Relaxed surfaces of AlMg2AsN4 (P1)

Miller indices refer to the conventional cell with roughly a = 6.3 Å, b = 5.6 Å, c = 5.1 Å, alpha = 90.0°, beta = 90.0°, gamma = 90.0°. A slab's termination, or an adsorbate's site, needn't be the most stable one. Unless it was free, the lattice is the bulk crystal's, which may come from another functional.

A (010) slab (4 Al, 4 As, 8 Mg and 16 N atoms), relaxed in r2SCAN with the first 16 atoms held:
32
Lattice="5.145 0 0 0.0073 6.4307 0 0 0 23.6507" pbc="T T F"
N 4.632 0.115 9.841
Mg 2.537 0.004 9.933
N 4.374 3.095 9.937
As 2.522 3.207 9.989
N 1.885 1.766 10.837
N 2.06 4.667 10.845
Al 0.007 1.615 10.858
Mg 5.117 4.821 10.908
N 4.641 1.563 12.743
Mg 2.527 1.638 12.768
Mg 2.537 4.791 12.803
N 4.615 4.877 12.953
N 1.807 0.011 13.635
As 0.068 0.006 13.707
Al 5.145 3.209 13.767
N 1.875 3.199 13.907
Mg 2.607 1.622 7.298
N 4.611 1.591 7.283
Mg 2.595 4.833 7.339
N 4.59 4.885 7.408
N 1.782 0.023 8.023
As 0.015 0.045 8.068
Al 5.122 3.214 8.134
N 1.872 3.216 8.303
N 4.613 0.081 15.452
N 4.356 3.109 15.534
As 2.475 3.223 15.642
Mg 2.54 6.416 15.579
Al 0.121 1.635 16.113
N 1.87 1.739 16.442
Mg 0.044 4.789 16.396
N 2.063 4.679 16.504

A (100) slab (4 Al, 4 As, 8 Mg and 16 N atoms), relaxed in r2SCAN with the first 16 atoms held:
32
Lattice="5.145 0 0 -0.0012 5.583 0 0 0 25.7273" pbc="T T F"
Al 5.138 1.934 10.488
N 1.867 2.074 10.498
As 2.513 3.739 10.498
N 4.366 3.687 10.61
N 1.876 4.59 11.938
Mg 2.52 0.938 12.061
N 4.634 0.913 12.137
Al 5.143 4.611 12.088
N 4.624 3.597 13.591
N 1.8 1.808 13.687
As 0.061 1.881 13.691
Mg 2.529 3.69 13.701
Mg 2.522 0.98 15.339
N 4.601 1.13 15.253
Mg 5.101 4.668 15.313
N 2.044 4.606 15.467
N 1.78 1.748 7.124
N 4.593 3.585 7.151
Mg 2.585 3.614 7.252
As 0.16 2.078 7.526
Mg 2.52 0.941 8.871
N 4.604 1.099 8.857
Mg 5.108 4.672 8.87
N 2.052 4.56 8.98
Al 5.11 1.934 16.983
N 1.849 2.091 16.962
As 2.489 3.753 16.975
N 4.34 3.676 17.054
Al 0.047 4.85 18.216
N 4.548 0.894 18.36
N 1.83 4.603 18.388
Mg 2.569 0.909 18.471

A (110) slab (6 Al, 6 As, 12 Mg and 24 N atoms), relaxed in r2SCAN with the first 16 atoms held:
48
Lattice="5.145 0 0 0.0061 8.5075 0 0 0 26.1908" pbc="T T F"
Al 5.145 3.686 11.38
N 1.875 3.771 11.493
Mg 2.527 1.846 11.657
N 4.641 1.772 11.688
N 2.059 6.525 12.439
Mg 5.116 6.681 12.385
N 4.373 4.742 12.785
As 2.521 4.861 12.751
As 0.068 1.23 13.437
N 1.807 1.186 13.379
Mg 2.536 7.903 13.835
N 4.614 8.066 13.892
N 1.883 4.33 14.337
Al 0.006 4.229 14.451
N 4.631 2.43 14.669
Mg 2.536 2.408 14.811
N 1.85 0.088 7.194
Mg 2.6 6.741 7.494
Al 0.11 8.317 7.538
N 4.603 6.619 7.617
N 2.052 2.899 8.114
Mg 0.026 3.036 8.22
As 2.484 1.246 8.422
N 4.367 1.125 8.521
N 1.807 6.029 9.152
As 0.059 6.062 9.245
Mg 2.532 4.222 9.567
N 4.611 4.386 9.683
N 1.882 0.694 10.058
Al 0.006 0.593 10.263
N 4.65 7.299 10.483
Mg 2.539 7.27 10.587
Al 5.141 7.317 15.547
N 1.871 7.417 15.744
Mg 2.523 5.469 15.928
N 4.66 5.461 15.869
Mg 5.103 1.841 16.627
N 2.035 1.669 16.66
As 2.502 0.022 17
N 4.362 8.399 16.972
As 0.012 4.823 17.687
N 1.786 4.833 17.728
Mg 2.563 3.032 18.009
N 4.534 3.236 17.956
Al 0.12 7.639 18.383
N 1.871 8.022 18.606
N 4.594 6.058 18.893
Mg 2.6 6.164 18.961

A (1-10) slab (6 Al, 6 As, 12 Mg and 24 N atoms), relaxed in r2SCAN with the first 16 atoms held:
48
Lattice="5.145 0 0 0.0085 8.5247 0 0 0 26.173" pbc="T T F"
Al 5.145 1.163 11.372
N 1.875 1.063 11.471
Mg 2.537 2.99 11.679
N 4.615 2.956 11.849
Al 0.014 6.723 12.341
N 1.892 6.85 12.424
N 4.382 8.445 12.614
As 2.529 8.495 12.727
As 0.076 3.641 13.44
N 1.814 3.692 13.389
N 4.649 5.449 13.731
Mg 2.535 5.49 13.8
N 2.059 0.513 14.331
Mg 5.116 0.588 14.478
Mg 2.543 2.446 14.799
N 4.638 2.59 14.801
N 1.868 4.729 7.142
Al 0.118 4.956 7.489
Mg 2.598 6.577 7.489
N 4.59 6.633 7.662
N 1.88 1.961 8.157
N 4.366 3.524 8.276
Al 0.111 1.906 8.399
As 2.491 3.607 8.396
N 1.821 7.361 9.112
As 0.08 7.319 9.214
N 4.63 0.581 9.516
Mg 2.532 0.632 9.578
N 2.077 4.177 10.022
Mg 5.129 4.263 10.37
Mg 2.542 6.123 10.602
N 4.651 6.263 10.557
Al 0.008 6.017 15.618
N 1.886 5.905 15.698
N 4.642 7.773 15.966
Mg 2.546 7.852 15.963
Al 5.139 3.024 16.584
N 1.867 3.176 16.62
N 4.369 4.755 16.839
As 2.511 4.806 17
N 1.764 0.04 17.702
N 4.526 1.674 17.662
As 5.14 8.51 17.659
Mg 2.558 1.824 17.944
N 2.047 5.28 18.625
Mg 0.017 5.577 18.605
Mg 2.576 7.212 18.941
N 4.558 7.456 18.945

A (2-30) slab (14 Al, 14 As, 28 Mg and 56 N atoms), relaxed in r2SCAN with the first 48 atoms held:
112
Lattice="5.145 0 0 0.0242 22.3101 0 0 0 27.1773" pbc="T T F"
N 2.076 18.477 11.84
Al 0.014 7.457 11.932
N 4.382 9.199 11.876
N 1.823 13.05 11.925
N 4.657 14.84 11.929
Mg 2.56 20.464 11.935
N 4.655 20.605 11.911
Al 5.145 1.814 12.03
Mg 2.537 3.666 11.988
N 1.892 7.598 11.99
As 2.529 9.27 11.977
As 0.084 13.009 11.985
Mg 2.543 14.893 11.989
Mg 5.133 18.579 11.971
N 1.875 1.735 12.147
N 4.615 3.664 12.161
N 2.067 10.106 13.45
N 4.373 0.828 13.485
N 1.814 4.678 13.534
N 4.649 6.468 13.538
Mg 2.552 12.092 13.545
N 4.647 12.234 13.52
Al 0.03 21.396 13.542
As 2.521 0.899 13.587
As 0.076 4.638 13.594
Mg 2.535 6.521 13.598
Mg 5.125 10.207 13.58
Al 5.161 15.752 13.64
Mg 2.553 17.605 13.597
N 1.908 21.536 13.599
N 1.89 15.673 13.756
N 4.631 17.603 13.77
N 2.059 1.734 15.059
N 4.638 3.863 15.129
N 4.389 14.766 15.095
N 1.83 18.617 15.143
N 4.664 20.407 15.148
Mg 5.116 1.836 15.19
Mg 2.543 3.721 15.154
Al 5.152 7.381 15.249
Mg 2.544 9.233 15.206
Al 0.021 13.024 15.151
N 1.899 13.165 15.208
As 2.536 14.837 15.196
As 0.091 18.577 15.203
Mg 2.55 20.46 15.207
N 1.882 7.302 15.365
N 4.622 9.232 15.379
N 1.848 4.509 7.218
Mg 2.584 6.391 7.209
N 4.561 6.496 7.401
Al 0.105 4.842 7.54
N 4.357 3.54 8.55
As 2.484 3.646 8.646
N 1.794 7.485 8.627
N 1.875 1.975 8.721
As 0.031 7.548 8.777
N 4.621 9.25 8.834
Mg 2.593 20.366 8.808
Mg 2.614 9.244 8.858
N 1.868 18.491 8.871
Al 0.106 1.986 8.968
N 4.584 20.435 8.987
Al 0.107 18.754 9.105
N 2.07 4.495 10.145
N 4.37 17.504 10.173
N 4.625 0.893 10.331
Mg 2.542 6.527 10.311
N 4.663 6.638 10.303
As 2.487 17.621 10.315
N 1.822 21.417 10.272
Mg 2.526 0.96 10.364
Al 5.136 10.217 10.406
N 1.882 15.969 10.36
As 0.082 21.398 10.383
Mg 5.127 4.673 10.457
N 1.883 10.134 10.498
Mg 2.621 12.006 10.503
N 4.626 12.063 10.558
Al 0.11 15.905 10.579
N 4.586 11.958 16.529
N 4.372 6.398 16.709
N 2.098 15.648 16.689
Mg 0.067 15.767 16.7
N 4.654 17.777 16.732
Al 5.138 4.65 16.783
N 1.867 4.807 16.796
As 0.021 10.268 16.844
N 1.799 10.293 16.815
Mg 2.609 12.072 16.752
Mg 2.562 17.612 16.843
N 4.622 0.843 16.917
Mg 2.529 0.9 16.887
As 2.515 6.479 16.854
Al 0.024 21.395 16.861
N 1.892 21.22 17.015
N 4.528 3.548 18.125
Al 0.153 18.823 18.103
Mg 0.032 7.57 18.272
Mg 2.609 9.215 18.299
N 4.593 9.495 18.321
N 4.377 20.37 18.336
As 5.133 1.9 18.439
Mg 2.558 3.75 18.357
N 2.059 7.264 18.354
N 1.899 18.701 18.446
N 1.765 1.945 18.453
As 2.505 20.395 18.53
Mg 2.574 0.873 19.93
N 4.553 1.107 19.902
Mg 0.041 21.524 19.925
N 2.061 21.231 19.989
